Relaxed structures: Cmcm Nb2B3(010) on P21/c HfO2(11-1)

4 cells of Nb2B3(010) on 1 of HfO2(11-1), with [100] along [101]; the film is strained by +4.5% and +1.1% in the plane and −1.1% along its normal. The learned potential PET-MAD placed the film on the substrate, for up to three pairs of terminations. DFT then relaxed up to 6 Å on each side of the interface, with the rest of the substrate held and the rest of the film rigid, and the same atoms of each slab alone.

The interface (48 B, 24 Hf, 32 Nb and 48 O atoms), relaxed in r2SCAN+rVV10:
152
Lattice="6.7011 0 0 3.2166 6.506 0 0 0 50.4" pbc="T T F"
O 4.355 2.137 6.737
O 1.394 1.304 7.184
O 6.086 4.485 7.283
Hf 6.097 2.254 7.633
O 5.948 0.157 7.687
O 3.078 4.288 7.846
Hf 4.458 5.872 7.907
Hf 2.988 2.244 8.168
Hf 7.857 5.16 8.193
O 3.2 0.106 8.691
O 7.709 3.191 8.896
O 4.912 2.402 9.228
O 4.22 6.134 9.868
O 8.156 5.437 10.251
O 2.738 2.02 10.468
Hf 6.169 6.36 10.792
O 5.993 4.32 10.947
Hf 7.93 3.392 11.031
Hf 4.686 2.76 11.221
O 6.627 1.845 11.335
Hf 9.644 6.339 11.498
O 3.189 4.167 11.797
O 4.452 0.744 12.005
O 4.879 6.458 12.376
O 7.72 3.814 13.045
O 4.93 3.023 13.416
O 9.41 6.116 13.624
Hf 2.956 3.932 13.934
O 2.761 1.908 14.074
Hf 4.698 1.02 14.194
Hf 1.467 0.35 14.365
O 6.621 5.967 14.485
Hf 6.426 3.943 14.625
O 6.673 1.759 14.935
O 4.452 4.853 15.143
O 8.363 4.062 15.514
O 4.503 1.417 16.183
O 1.714 0.626 16.554
O 6.194 3.72 16.763
Hf 6.441 1.535 17.072
O 9.462 6.017 17.213
Hf 4.698 5.129 17.332
Hf 8.168 4.459 17.504
O 3.404 3.57 17.623
Hf 3.209 1.546 17.764
O 6.673 5.868 18.073
O 1.235 2.456 18.282
O 5.147 1.665 18.652
O 4.503 5.526 19.322
O 8.404 4.738 19.702
O 2.977 1.315 19.898
Hf 6.422 5.642 20.243
Hf 1.484 2.729 20.431
O 6.231 3.626 20.43
Hf 4.94 2.032 20.645
O 6.869 1.167 20.708
Hf 3.214 5.667 20.927
O 3.462 3.468 21.203
O 4.693 0.03 21.476
O 5.168 5.88 21.866
O 8.015 2.991 22.425
O 5.091 2.202 22.81
O 2.976 5.411 23.007
Hf 3.166 3.192 23.341
Hf 5.045 0.261 23.722
Hf 6.613 3.172 23.898
Hf 4.917 6.114 23.927
O 6.855 5.254 24.036
O 3.121 1.211 24.107
O 7.006 1.145 24.198
O 4.684 4.119 24.432
O 1.938 3.76 24.832
Nb 3.45 4.301 26.332
Nb 7.062 4.402 26.349
Nb 3.581 1.141 26.38
Nb 6.93 1.132 26.372
B 5.18 5.958 27.001
B 5.227 2.753 27.077
B 8.569 6.043 27.096
B 1.889 2.699 27.221
B 5.24 4.355 27.943
B 1.926 1.072 28.018
B 5.273 1.131 27.997
B 8.572 4.348 28.07
Nb 3.588 2.739 28.929
Nb 6.894 2.732 28.935
Nb 3.522 5.964 28.902
Nb 6.864 5.969 28.901
B 1.937 1.088 29.812
B 5.284 1.1 29.811
B 5.218 4.357 29.794
B 8.567 4.358 29.831
B 1.896 2.722 30.697
B 5.247 2.731 30.701
B 5.188 5.973 30.689
B 8.536 5.981 30.693
Nb 3.61 1.099 31.577
Nb 6.961 1.099 31.577
Nb 3.543 4.352 31.577
Nb 6.894 4.352 31.577
B 1.9 2.725 32.477
B 5.251 2.725 32.477
B 5.184 5.978 32.477
B 8.534 5.978 32.477
B 1.932 1.099 33.445
B 5.283 1.099 33.445
B 5.216 4.352 33.445
B 8.566 4.352 33.445
Nb 3.574 2.726 34.147
Nb 6.925 2.726 34.147
Nb 3.507 5.979 34.147
Nb 6.858 5.979 34.147
Nb 1.932 1.099 35.983
Nb 5.283 1.099 35.983
Nb 5.216 4.352 35.983
Nb 8.566 4.352 35.983
B 3.575 2.724 36.685
B 6.925 2.724 36.685
B 3.508 5.977 36.685
B 6.858 5.977 36.685
B 3.61 1.098 37.653
B 6.96 1.098 37.653
B 3.543 4.351 37.653
B 6.893 4.351 37.653
Nb 1.902 2.725 38.551
Nb 5.252 2.725 38.551
Nb 5.185 5.978 38.551
Nb 8.536 5.978 38.551
B 3.609 1.097 39.421
B 6.96 1.097 39.421
B 3.542 4.35 39.421
B 6.893 4.35 39.421
B 3.575 2.724 40.304
B 6.926 2.724 40.304
B 3.508 5.977 40.304
B 6.859 5.977 40.304
Nb 1.935 1.098 41.189
Nb 5.286 1.098 41.189
Nb 5.219 4.351 41.189
Nb 8.569 4.351 41.189
B 3.575 2.724 42.081
B 6.926 2.724 42.081
B 3.508 5.977 42.081
B 6.859 5.977 42.081
B 3.608 1.096 43.022
B 6.959 1.096 43.022
B 3.541 4.348 43.022
B 6.892 4.348 43.022
Nb 1.9 2.722 43.692
Nb 5.251 2.722 43.692
Nb 5.184 5.975 43.692
Nb 8.534 5.975 43.692

The strained slab of Cmcm Nb2B3(010) alone (48 B and 32 Nb atoms), relaxed in r2SCAN+rVV10:
80
Lattice="6.7011 0 0 3.2166 6.506 0 0 0 30.72" pbc="T T F"
Nb 3.594 1.092 6.723
Nb 6.944 1.092 6.723
Nb 3.527 4.345 6.723
Nb 6.877 4.345 6.723
B 1.885 2.719 7.361
B 5.235 2.719 7.361
B 5.168 5.972 7.361
B 8.519 5.972 7.361
B 1.918 1.093 8.291
B 5.269 1.093 8.291
B 5.202 4.346 8.291
B 8.553 4.346 8.291
Nb 3.56 2.72 9.224
Nb 6.911 2.72 9.225
Nb 3.493 5.972 9.224
Nb 6.844 5.972 9.224
B 1.918 1.093 10.11
B 5.269 1.093 10.11
B 5.202 4.346 10.11
B 8.553 4.346 10.11
B 1.885 2.719 10.991
B 5.235 2.719 10.991
B 5.168 5.972 10.991
B 8.519 5.972 10.991
Nb 3.594 1.093 11.873
Nb 6.945 1.093 11.873
Nb 3.527 4.346 11.873
Nb 6.878 4.346 11.873
B 1.884 2.719 12.772
B 5.234 2.719 12.772
B 5.167 5.972 12.772
B 8.518 5.972 12.772
B 1.916 1.092 13.74
B 5.267 1.092 13.74
B 5.2 4.345 13.74
B 8.55 4.345 13.74
Nb 3.558 2.719 14.443
Nb 6.909 2.719 14.443
Nb 3.491 5.972 14.443
Nb 6.842 5.972 14.443
Nb 1.916 1.092 16.279
Nb 5.267 1.092 16.279
Nb 5.2 4.345 16.279
Nb 8.55 4.345 16.279
B 3.559 2.717 16.98
B 6.909 2.717 16.98
B 3.492 5.97 16.98
B 6.842 5.97 16.98
B 3.593 1.091 17.949
B 6.944 1.091 17.949
B 3.526 4.344 17.949
B 6.877 4.344 17.949
Nb 1.886 2.718 18.846
Nb 5.236 2.718 18.846
Nb 5.169 5.971 18.846
Nb 8.52 5.971 18.846
B 3.593 1.09 19.716
B 6.944 1.09 19.716
B 3.526 4.343 19.716
B 6.877 4.343 19.716
B 3.559 2.717 20.6
B 6.91 2.717 20.6
B 3.492 5.97 20.6
B 6.843 5.97 20.6
Nb 1.919 1.091 21.485
Nb 5.269 1.091 21.485
Nb 5.202 4.344 21.485
Nb 8.553 4.344 21.485
B 3.559 2.717 22.377
B 6.91 2.717 22.377
B 3.492 5.97 22.377
B 6.843 5.97 22.377
B 3.592 1.089 23.317
B 6.943 1.089 23.317
B 3.525 4.342 23.317
B 6.876 4.342 23.317
Nb 1.884 2.715 23.988
Nb 5.234 2.715 23.988
Nb 5.167 5.968 23.988
Nb 8.518 5.968 23.988
